Relaxed surfaces of HfPbO4 (P2/c)

Miller indices refer to the conventional cell with roughly a = 4.9 Å, b = 5.8 Å, c = 5.3 Å, beta = 90.5°. A slab's termination, or an adsorbate's site, needn't be the most stable one. Unless it was free, the lattice is the bulk crystal's, which may come from another functional.

A (010) slab with H added as an adsorbate (1 H, 4 Hf, 16 O and 4 Pb atoms), relaxed in r2SCAN with the first 8 atoms held:
25
Lattice="4.956 0 0 -0.0318 5.3479 0 0 0 25.4686" pbc="T T F"
O 3.701 2.906 6.268
O 1.204 5.119 6.268
Pb 2.468 1.338 6.786
Hf 4.93 4.012 7.486
O 3.845 0.319 8.006
O 1.09 2.358 8.006
O 3.85 3.046 9.126
O 1.055 4.979 9.126
Hf 0 1.339 9.565
Pb 2.446 4.004 10.438
O 3.657 0.436 10.848
O 1.338 2.19 10.827
O 3.669 3.107 12.129
O 1.304 4.848 12.171
Pb 2.518 1.317 12.515
Hf 4.927 3.93 13.471
O 1.125 2.239 13.816
O 3.808 0.278 13.931
H 2.214 5.205 14.558
O 1.338 4.981 14.962
O 3.972 3.014 15.105
Hf 0.118 1.353 15.56
Pb 2.643 3.925 16.691
O 4.153 0.214 16.885
O 1.313 2.178 16.873

A (010) slab with H added as an adsorbate (1 H, 4 Hf, 16 O and 4 Pb atoms), relaxed in r2SCAN with the first 8 atoms held:
25
Lattice="4.956 0 0 -0.0318 5.3479 0 0 0 25.4686" pbc="T T F"
O 3.701 2.906 6.268
O 1.204 5.119 6.268
Pb 2.468 1.338 6.786
Hf 4.93 4.012 7.486
O 3.845 0.319 8.006
O 1.09 2.358 8.006
O 3.85 3.046 9.126
O 1.055 4.979 9.126
Hf 4.943 1.339 9.552
Pb 2.446 4.013 10.452
O 3.623 0.469 10.816
O 1.279 2.223 10.86
O 3.617 3.178 12.168
O 1.249 4.916 12.177
Pb 2.468 1.34 12.47
Hf 4.841 4.16 13.573
O 3.829 0.51 13.839
O 1.251 2.457 13.985
H 2.105 2.747 14.427
O 3.661 3.073 14.955
O 0.938 5.093 15.115
Hf 4.795 1.418 15.656
Pb 2.355 4.123 16.613
O 3.623 0.558 16.941
O 0.907 2.479 16.91

A (010) slab with H added as an adsorbate (1 H, 4 Hf, 16 O and 4 Pb atoms, net moment 1 μB), relaxed in r2SCAN with the first 8 atoms held:
25
Lattice="4.956 0 0 -0.0318 5.3479 0 0 0 25.4686" pbc="T T F"
O 3.701 2.906 6.268
O 1.204 5.119 6.268
Pb 2.468 1.338 6.786
Hf 4.93 4.012 7.486
O 3.845 0.319 8.006
O 1.09 2.358 8.006
O 3.85 3.046 9.126
O 1.055 4.979 9.126
Hf 4.947 1.339 9.569
Pb 2.45 4.012 10.43
O 3.635 0.456 10.841
O 1.305 2.216 10.845
O 3.62 3.134 12.134
O 1.285 4.895 12.144
Pb 2.477 1.338 12.529
Hf 4.917 4.024 13.432
O 3.849 0.379 13.842
O 1.094 2.313 13.838
O 3.876 3.046 15.03
O 1.009 4.958 15.056
Hf 0.049 1.362 15.416
Pb 2.422 3.943 16.364
O 3.597 0.623 16.79
O 1.349 2.065 16.765
H 2.768 1.167 16.913

A (010) slab (4 Hf, 16 O and 4 Pb atoms), relaxed in r2SCAN with the first 8 atoms held:
24
Lattice="4.956 0 0 -0.0318 5.3479 0 0 0 25.4686" pbc="T T F"
O 3.701 2.906 6.268
O 1.204 5.119 6.268
Pb 2.468 1.338 6.786
Hf 4.93 4.012 7.486
O 3.845 0.319 8.006
O 1.09 2.358 8.006
O 3.85 3.046 9.126
O 1.055 4.979 9.126
Hf 4.946 1.338 9.577
Pb 2.452 4.012 10.421
O 3.634 0.459 10.851
O 1.303 2.216 10.851
O 3.618 3.134 12.119
O 1.287 4.891 12.119
Pb 2.469 1.338 12.551
Hf 4.93 4.013 13.393
O 3.864 0.37 13.845
O 1.07 2.304 13.844
O 3.83 2.992 14.964
O 1.074 5.03 14.965
Hf 4.948 1.339 15.484
Pb 2.454 4.014 16.185
O 3.717 0.233 16.704
O 1.221 2.445 16.701
